Relaxed surfaces of Ta2NaLaO7 (Imma)

Miller indices refer to the conventional cell with roughly a = 7.4 Å, b = 7.4 Å, c = 10.4 Å. A slab's termination, or an adsorbate's site, needn't be the most stable one. Unless it was free, the lattice is the bulk crystal's, which may come from another functional.

A (100) slab (6 La, 6 Na, 42 O and 12 Ta atoms), relaxed in PBEsol:
66
Lattice="7.412 0 0 0 10.4768 0 0 0 26.8808" pbc="T T F"
O 0.223 1.902 7.191
O 3.483 1.902 7.191
La 5.559 3.064 7.644
Ta 1.853 1.67 8.042
O 3.892 4.815 8.206
O 7.226 4.815 8.206
O 1.853 10.47 8.774
Na 4.078 0.125 9.32
Na 7.041 0.125 9.32
O 5.559 1.901 9.468
O 1.853 2.639 9.679
Ta 0.024 5.352 9.918
Ta 3.682 5.352 9.918
O 1.853 6.115 9.926
O 5.559 9.103 9.862
O 5.559 4.896 10.293
O 4.081 7.002 10.891
O 7.037 7.002 10.891
O 0.385 4.091 11.279
O 3.321 4.091 11.279
Ta 5.559 8.203 11.442
La 1.853 8.08 11.529
Ta 1.853 2.757 11.632
La 5.559 2.792 11.572
O 0.426 1.51 12.026
O 3.28 1.51 12.026
O 3.985 9.364 12.021
O 7.133 9.364 12.021
Ta 3.707 0.147 13.44
Ta 7.411 0.147 13.44
O 5.559 0.864 13.44
O 1.853 3.468 13.44
O 5.559 3.989 13.44
Na 3.837 5.513 13.44
Na 7.281 5.513 13.44
O 1.853 7.018 13.44
O 5.559 7.599 13.44
O 1.853 9.971 13.44
O 0.426 1.51 14.855
O 3.28 1.51 14.855
O 3.985 9.364 14.859
O 7.133 9.364 14.859
Ta 1.853 2.757 15.249
La 5.559 2.792 15.308
La 1.853 8.08 15.352
Ta 5.559 8.203 15.438
O 0.385 4.091 15.602
O 3.321 4.091 15.602
O 4.081 7.002 15.99
O 7.037 7.002 15.99
O 5.559 4.896 16.588
Ta 0.024 5.352 16.963
Ta 3.682 5.352 16.963
O 1.853 6.115 16.955
O 5.559 9.103 17.019
O 1.853 2.639 17.202
O 5.559 1.901 17.413
Na 4.078 0.125 17.56
Na 7.041 0.125 17.56
O 1.853 10.47 18.107
O 3.892 4.815 18.675
O 7.226 4.815 18.675
Ta 1.853 1.67 18.839
La 5.559 3.064 19.237
O 0.223 1.902 19.69
O 3.483 1.902 19.69

A (100) slab (6 La, 6 Na, 42 O and 12 Ta atoms), relaxed in PBEsol with the first 22 atoms held:
66
Lattice="7.412 0 0 0 10.4768 0 0 0 25.4841" pbc="T T F"
Na 0 0 11.567
Na 3.706 0 11.567
O 5.559 1.405 11.567
O 1.853 1.996 11.567
O 5.559 4.517 11.567
Ta 0 5.238 11.567
Ta 3.706 5.238 11.567
O 1.853 5.96 11.567
O 5.559 8.481 11.567
O 1.853 9.072 11.567
O 0.42 3.912 12.964
O 3.286 3.912 12.964
O 4.126 6.565 12.964
O 6.992 6.565 12.964
Ta 1.853 2.619 13.44
La 5.559 2.619 13.44
La 1.853 7.858 13.44
Ta 5.559 7.858 13.44
O 0.42 1.327 13.917
O 3.286 1.327 13.917
O 4.126 9.15 13.917
O 6.992 9.15 13.917
O 5.559 0.321 7.517
O 1.853 10.156 7.517
Na 0 5.238 7.645
Na 3.706 5.238 7.645
O 1.853 2.883 7.874
O 5.559 3.995 7.947
O 1.853 6.481 7.947
O 5.559 7.594 7.874
Ta 0 0 8.112
Ta 3.706 0 8.112
O 0.26 1.314 9.299
O 3.446 1.314 9.299
O 3.966 9.162 9.299
O 7.152 9.162 9.299
La 5.559 2.823 9.614
La 1.853 7.653 9.614
Ta 1.853 2.783 9.671
Ta 5.559 7.694 9.671
O 0.421 3.96 10.123
O 3.285 3.96 10.123
O 4.127 6.517 10.123
O 6.991 6.517 10.123
O 5.559 0.811 15.347
O 1.853 3.489 15.261
O 5.559 6.987 15.261
O 1.853 9.666 15.347
Ta 0 0 15.408
Ta 3.706 0 15.408
O 5.559 3.782 15.481
O 1.853 6.694 15.481
Na 0 5.238 15.623
Na 3.706 5.238 15.623
O 0.534 1.256 16.735
O 3.172 1.256 16.735
O 4.24 9.221 16.735
O 6.878 9.221 16.735
Ta 1.853 2.817 17.011
Ta 5.559 7.66 17.011
La 5.559 2.647 17.226
La 1.853 7.83 17.226
O 0.34 3.612 17.746
O 3.366 3.612 17.746
O 4.046 6.865 17.746
O 7.072 6.865 17.746

A (101) slab (8 La, 8 Na, 56 O and 16 Ta atoms), relaxed in PBEsol with the first 32 atoms held:
88
Lattice="7.4307 0 0 0.0372 12.8487 0 0 0 27.8514" pbc="T T F"
Ta 1.803 1.038 12.029
La 5.519 1.038 12.029
Ta 3.67 4.25 12.029
Ta 7.386 4.25 12.029
La 1.822 7.462 12.029
Ta 5.537 7.462 12.029
Ta 3.689 10.674 12.029
Ta 7.404 10.674 12.029
O 5.537 3.671 12.393
O 6.97 6.149 12.448
O 4.107 6.155 12.393
O 1.84 10.095 12.393
O 0.411 12.579 12.393
O 3.273 12.573 12.448
O 1.825 1.535 13.936
O 0.396 4.019 13.936
O 3.165 3.959 13.915
O 5.559 7.959 13.936
O 4.13 10.443 13.936
O 6.899 10.384 13.915
O 5.43 0.987 14.259
O 1.733 7.411 14.259
Ta 1.781 3.163 15.076
Na 5.496 3.163 15.076
Na 3.648 6.375 15.076
La 7.363 6.375 15.076
Na 1.8 9.587 15.076
Ta 5.515 9.587 15.076
La 3.667 12.799 15.076
Na 7.382 12.799 15.076
O 5.563 5.339 15.894
O 1.866 11.763 15.894
O 1.794 11.749 7.573
O 5.789 3.825 7.903
O 4.319 6.26 7.914
O 1.846 3.218 8.4
O 5.561 9.581 8.396
La 0.047 2.429 8.838
La 3.955 8.429 8.797
Na 3.819 2.296 8.85
Na 2.048 5.37 8.938
Ta 5.33 5.203 9.022
Na 5.617 11.651 9.115
Na 7.354 8.593 9.206
Ta 1.824 11.749 9.325
O 5.679 1.023 9.8
O 1.905 7.613 9.799
O 1.795 0.642 10.044
O 3.344 10.883 10.03
O 4.019 4.424 10.108
O 5.63 6.939 10.146
O 0.326 10.885 10.053
O 6.974 4.579 10.168
O 0.395 2.349 11.637
O 4.123 8.802 11.616
O 3.239 2.328 11.71
O 1.823 4.832 11.727
O 6.982 8.795 11.687
O 5.539 11.262 11.676
O 3.919 8.658 16.038
O 0.292 2.19 16.134
O 3.246 2.248 16.17
O 1.681 4.621 16.239
O 6.761 8.646 16.18
O 5.316 11.166 16.179
O 3.868 0.107 17.715
O 0.181 6.465 17.78
Ta 3.581 8.448 17.816
O 1.698 8.984 17.828
O 6.878 0.117 17.877
Ta 7.371 1.992 17.922
O 3.102 6.535 17.874
Ta 3.528 2.023 17.985
La 1.655 11.513 18.028
O 5.42 2.415 18.113
La 5.39 5.313 18.054
Ta 1.649 5.241 18.447
O 5.309 7.79 18.447
Ta 7.256 8.401 18.403
Ta 5.404 11.638 18.373
O 0.162 3.825 18.486
O 3.176 3.842 18.482
O 3.912 10.258 18.454
O 6.898 10.37 18.472
O 1.708 1.447 18.567
O 5.239 12.261 19.997
O 1.673 5.562 20.147
O 0.175 8.164 20.084

A (301) slab (10 La, 10 Na, 70 O and 20 Ta atoms), relaxed in PBEsol with the first 43 atoms held:
110
Lattice="7.412 0 0 3.706 16.1556 0 0 0 27.6274" pbc="T T F"
La 1.853 6.34 11.629
Ta 5.559 6.34 11.629
Ta 3.706 14.418 11.629
Ta 7.412 14.418 11.629
O 9.265 15.119 11.796
O 1.853 1.416 12.381
O 4.126 7.487 12.392
O 6.992 7.487 12.392
O 5.559 1.991 12.518
O 3.286 12.803 12.68
O 7.832 12.803 12.68
Na 3.706 3.358 12.844
Na 7.412 3.358 12.844
La 5.559 11.435 12.844
Ta 9.265 11.435 12.844
O 3.286 10.067 13.008
O 7.832 10.067 13.008
O 1.853 4.724 13.17
O 5.559 5.299 13.307
O 4.126 15.384 13.295
O 6.992 15.384 13.295
O 1.853 7.751 13.891
Ta 1.853 0.375 14.059
La 5.559 0.375 14.059
Ta 3.706 8.453 14.059
Ta 7.412 8.453 14.059
O 5.559 9.155 14.226
O 0.42 1.522 14.822
O 3.286 1.522 14.822
O 9.265 11.607 14.811
O 5.559 12.182 14.948
O 4.126 6.839 15.11
O 6.992 6.839 15.11
La 1.853 5.471 15.274
Ta 5.559 5.471 15.274
Na 3.706 13.549 15.274
Na 7.412 13.549 15.274
O 4.126 4.103 15.438
O 6.992 4.103 15.438
O 9.265 14.915 15.599
O 3.286 9.42 15.725
O 7.832 9.42 15.725
O 5.559 15.49 15.736
O 6.965 7.94 7.355
O 4.025 7.972 7.512
O 4.155 5.382 7.832
La 1.769 7.098 7.84
O 6.99 5.412 7.878
Ta 5.514 6.993 7.97
O 7.814 11.584 8.303
Na 3.647 15.407 8.259
Na 7.484 15.395 8.262
O 5.561 0.339 8.407
O 3.386 11.468 8.42
O 1.86 0.285 8.587
La 5.611 12.232 9.163
O 5.563 3.59 9.296
Ta 3.754 4.263 9.32
Ta 7.367 4.263 9.341
O 1.858 4.964 9.299
Ta 9.29 12.146 9.299
O 3.184 2.541 9.754
O 7.945 2.537 9.758
O 5.577 7.24 9.844
O 9.202 7.84 9.8
O 3.237 13.596 9.883
O 7.878 13.575 9.912
Na 3.639 9.44 10.075
Ta 1.856 1.053 10.251
La 5.562 1.209 10.299
Na 7.497 9.378 10.445
O 5.596 10.687 10.539
O 4.035 16.098 10.685
O 7.09 16.1 10.686
O 9.241 11.038 10.8
O 4.052 5.169 10.938
O 7.072 5.162 10.96
O 5.558 13.672 11.364
O 5.541 1.706 16.304
Ta 3.693 2.472 16.546
Ta 7.387 2.484 16.539
O 1.835 3.203 16.705
Ta 9.299 10.389 16.713
La 5.565 10.493 16.754
O 3.957 14.293 17.147
O 5.556 5.786 17.208
O 1.838 6.056 17.483
O 7.882 11.559 17.523
O 3.286 11.671 17.467
O 0.4 0.862 17.595
O 3.172 0.878 17.579
La 9.203 15.659 17.605
Ta 5.474 15.617 17.667
O 5.565 8.777 17.809
O 9.321 9.204 18.045
O 4.226 3.351 18.149
O 6.874 3.368 18.139
Na 3.671 7.679 18.081
Na 7.485 7.719 18.058
O 7.084 14.529 18.122
Ta 3.84 13.16 18.604
Ta 5.544 4.825 18.802
O 5.554 12.276 18.784
La 1.831 4.608 18.97
Ta 7.481 12.728 18.973
O 9.413 13.576 19.001
O 4.703 14.83 19.312
O 4.016 5.443 19.666
O 7.064 5.427 19.689
O 7.674 12.188 20.613

A (110) slab (4 La, 4 Na, 28 O and 8 Ta atoms), relaxed in PBEsol with the first 15 atoms held:
44
Lattice="7.4307 0 0 -0.0449 7.4305 0 0 0 26.1796" pbc="T T F"
Ta 1.908 1.796 11.772
Na 5.623 1.796 11.772
Ta 1.886 5.512 11.772
La 5.601 5.512 11.772
O 1.864 3.662 12.456
O 3.292 1.3 13.09
O 0.523 1.351 13.126
O 5.69 3.712 13.09
O 0.453 5.919 13.09
O 3.315 5.961 13.053
O 5.619 7.316 13.724
La 0.06 3.634 14.407
Na 3.775 3.634 14.407
Ta 0.037 7.349 14.407
Ta 3.753 7.349 14.407
O 4.109 1.973 7.986
O 3.876 5.157 8.041
O 7.282 5.475 8.16
O 1.722 3.385 8.581
Ta 3.664 3.51 8.914
La 3.701 7.272 9.035
Ta 0.012 4.02 9.168
Na 7.411 0.089 9.388
O 5.607 3.659 9.683
O 5.374 7.279 10.406
O 0.472 2.206 10.599
O 3.303 2.248 10.561
O 3.271 5.039 10.576
O 0.313 5.084 10.71
O 1.876 7.331 11.053
O 1.888 7.287 15.264
O 4.12 5.655 15.688
O 7.094 5.734 15.722
O 7.015 1.214 15.772
O 4.324 1.036 15.899
O 1.854 3.362 15.974
Na 1.984 5.427 16.578
Ta 5.585 5.418 16.768
O 5.724 3.57 16.992
La 1.982 1.612 17.152
Ta 5.665 1.494 17.465
O 5.584 6.861 17.921
O 7.285 1.668 18.354
O 4.11 1.83 18.396
